Relaxed structures from a DFT study of these cases:
- pseudomorphic Os on Cu(100)
- Os (P63/mmc)

They can include metastable forms and reference structures, such as a clean host or a free molecule. Learned potentials proposed many of the starting structures, and made any amorphous part.

Whole layers (Cu9Os), relaxed in r2SCAN+rVV10 with the first 2 atoms held:
10
Lattice="2.5177 0 0 0 2.5177 0 0 0 36.2" pbc="T T F"
Cu 0 0 2
Cu 1.259 1.259 3.78
Cu 0 0 5.57
Cu 1.259 1.259 7.358
Cu 0 0 9.143
Cu 1.259 1.259 10.929
Cu 0 0 12.71
Cu 1.259 1.259 14.489
Cu 0 0 16.302
Os 1.259 1.259 18.28

Whole layers (Cu9Os), relaxed in PBEsol with the first 2 atoms held:
10
Lattice="2.52 0 0 0 2.52 0 0 0 36.2326" pbc="T T F"
Cu 0 0 2.002
Cu 1.26 1.26 3.784
Cu 0 0 5.571
Cu 1.26 1.26 7.359
Cu 0 0 9.145
Cu 1.26 1.26 10.93
Cu 0 0 12.713
Cu 1.26 1.26 14.493
Cu 0 0 16.306
Os 1.26 1.26 18.273

Whole layers (Cu9Os), relaxed in rev-vdW-DF2 with the first 2 atoms held:
10
Lattice="2.5511 0 0 0 2.5511 0 0 0 36.68" pbc="T T F"
Cu 0 0 2.026
Cu 1.276 1.276 3.83
Cu 0 0 5.64
Cu 1.275 1.275 7.45
Cu 0 0 9.258
Cu 1.275 1.275 11.065
Cu 2.551 2.551 12.869
Cu 1.275 1.275 14.671
Cu 2.551 2.551 16.504
Os 1.275 1.275 18.488

Whole layers (Cu9Os), relaxed in RPBE with the first 2 atoms held:
10
Lattice="2.5973 0 0 0 2.5973 0 0 0 37.3439" pbc="T T F"
Cu 0 0 2.063
Cu 1.299 1.299 3.9
Cu 0 0 5.743
Cu 1.298 1.298 7.585
Cu 2.597 2.597 9.426
Cu 1.298 1.298 11.266
Cu 2.597 2.597 13.104
Cu 1.298 1.298 14.938
Cu 2.597 2.597 16.808
Os 1.298 1.298 18.788

Whole layers (Cu9Os2), relaxed in r2SCAN+rVV10 with the first 2 atoms held:
11
Lattice="2.5177 0 0 0 2.5177 0 0 0 36.2" pbc="T T F"
Cu 0 0 2
Cu 1.259 1.259 3.78
Cu 0 0 5.568
Cu 1.259 1.259 7.354
Cu 2.517 2.517 9.138
Cu 1.258 1.258 10.921
Cu 2.517 2.517 12.703
Cu 1.258 1.258 14.481
Cu 2.517 2.517 16.271
Os 1.258 1.258 18.256
Os 2.516 2.516 20.172

Whole layers (Cu9Os2), relaxed in PBEsol with the first 2 atoms held:
11
Lattice="2.52 0 0 0 2.52 0 0 0 36.2326" pbc="T T F"
Cu 0 0 2.002
Cu 1.26 1.26 3.784
Cu 0.001 0.001 5.572
Cu 1.261 1.261 7.359
Cu 0.002 0.002 9.146
Cu 1.262 1.262 10.932
Cu 0.003 0.003 12.716
Cu 1.263 1.263 14.497
Cu 0.004 0.004 16.292
Os 1.265 1.265 18.27
Os 0.005 0.005 20.18

Whole layers (Cu9Os2), relaxed in rev-vdW-DF2 with the first 2 atoms held:
11
Lattice="2.5511 0 0 0 2.5511 0 0 0 36.68" pbc="T T F"
Cu 0 0 2.026
Cu 1.276 1.276 3.83
Cu 0 0 5.64
Cu 1.276 1.276 7.448
Cu 0.001 0.001 9.255
Cu 1.276 1.276 11.061
Cu 0.001 0.001 12.866
Cu 1.276 1.276 14.668
Cu 0 0 16.481
Os 1.276 1.276 18.474
Os 0 0 20.381

Whole layers (Cu9Os2), relaxed in RPBE with the first 2 atoms held:
11
Lattice="2.5973 0 0 0 2.5973 0 0 0 37.3439" pbc="T T F"
Cu 0 0 2.063
Cu 1.299 1.299 3.9
Cu 2.596 2.596 5.743
Cu 1.295 1.295 7.585
Cu 2.592 2.592 9.425
Cu 1.292 1.292 11.263
Cu 2.589 2.589 13.101
Cu 1.289 1.289 14.935
Cu 2.586 2.586 16.782
Os 1.286 1.286 18.789
Os 2.585 2.585 20.662

Whole layers (Cu9Os3), relaxed in r2SCAN+rVV10 with the first 2 atoms held:
12
Lattice="2.5177 0 0 0 2.5177 0 0 0 36.2" pbc="T T F"
Cu 0 0 2
Cu 1.259 1.259 3.78
Cu 0 0 5.569
Cu 1.259 1.259 7.354
Cu 0 0 9.138
Cu 1.259 1.259 10.922
Cu 0 0 12.702
Cu 1.259 1.259 14.477
Cu 0 0 16.265
Os 1.259 1.259 18.25
Os 0 0 20.222
Os 1.259 1.259 22.235

Whole layers (Cu9Os3), relaxed in PBEsol with the first 2 atoms held:
12
Lattice="2.52 0 0 0 2.52 0 0 0 36.2326" pbc="T T F"
Cu 0 0 2.002
Cu 1.26 1.26 3.784
Cu 0 0 5.571
Cu 1.26 1.26 7.358
Cu 0 0 9.143
Cu 1.26 1.26 10.928
Cu 2.52 2.52 12.71
Cu 1.26 1.26 14.487
Cu 2.52 2.52 16.279
Os 1.259 1.259 18.257
Os 2.519 2.519 20.223
Os 1.259 1.259 22.228

Whole layers (Cu9Os3), relaxed in rev-vdW-DF2 with the first 2 atoms held:
12
Lattice="2.5511 0 0 0 2.5511 0 0 0 36.68" pbc="T T F"
Cu 0 0 2.026
Cu 1.276 1.276 3.83
Cu 0 0 5.64
Cu 1.276 1.276 7.448
Cu 0 0 9.255
Cu 1.276 1.276 11.062
Cu 0 0 12.866
Cu 1.276 1.276 14.666
Cu 0.001 0.001 16.477
Os 1.276 1.276 18.47
Os 0.001 0.001 20.435
Os 1.276 1.276 22.441

Whole layers (Cu9Os3), relaxed in RPBE with the first 2 atoms held:
12
Lattice="2.5973 0 0 0 2.5973 0 0 0 37.3439" pbc="T T F"
Cu 0 0 2.063
Cu 1.299 1.299 3.9
Cu 0 0 5.742
Cu 1.299 1.299 7.583
Cu 0.001 0.001 9.422
Cu 1.299 1.299 11.261
Cu 0.001 0.001 13.097
Cu 1.3 1.3 14.929
Cu 0.001 0.001 16.775
Os 1.3 1.3 18.776
Os 0.001 0.001 20.73
Os 1.3 1.3 22.711

Whole layers (Cu9Os), relaxed in r2SCAN+rVV10 with the first 2 atoms held:
10
Lattice="2.5177 0 0 0 2.5177 0 0 0 36.2" pbc="T T F"
Cu 0 0 2
Cu 1.259 1.259 3.78
Cu 0 0 5.567
Cu 1.259 1.259 7.352
Cu 0 0 9.131
Cu 1.259 1.259 10.912
Cu 0 0 12.688
Cu 1.259 1.259 14.492
Os 0 0 16.473
Cu 1.259 1.259 18.396

Whole layers (Cu9Os), relaxed in PBEsol with the first 2 atoms held:
10
Lattice="2.52 0 0 0 2.52 0 0 0 36.2326" pbc="T T F"
Cu 0 0 2.002
Cu 1.26 1.26 3.784
Cu 0 0 5.571
Cu 1.26 1.26 7.357
Cu 0 0 9.137
Cu 1.26 1.26 10.921
Cu 0 0 12.7
Cu 1.26 1.26 14.506
Os 0 0 16.476
Cu 1.26 1.26 18.388

Whole layers (Cu9Os), relaxed in rev-vdW-DF2 with the first 2 atoms held:
10
Lattice="2.5511 0 0 0 2.5511 0 0 0 36.68" pbc="T T F"
Cu 0 0 2.026
Cu 1.276 1.276 3.83
Cu 0 0 5.639
Cu 1.276 1.276 7.447
Cu 0 0 9.248
Cu 1.276 1.276 11.053
Cu 0 0 12.852
Cu 1.276 1.276 14.678
Os 0 0 16.665
Cu 1.276 1.276 18.596

Whole layers (Cu9Os), relaxed in RPBE with the first 2 atoms held:
10
Lattice="2.5973 0 0 0 2.5973 0 0 0 37.3439" pbc="T T F"
Cu 0 0 2.063
Cu 1.299 1.299 3.9
Cu 0 0 5.741
Cu 1.299 1.299 7.582
Cu 0 0 9.416
Cu 1.299 1.299 11.254
Cu 0 0 13.085
Cu 1.298 1.298 14.947
Os 0 0 16.933
Cu 1.298 1.298 18.853
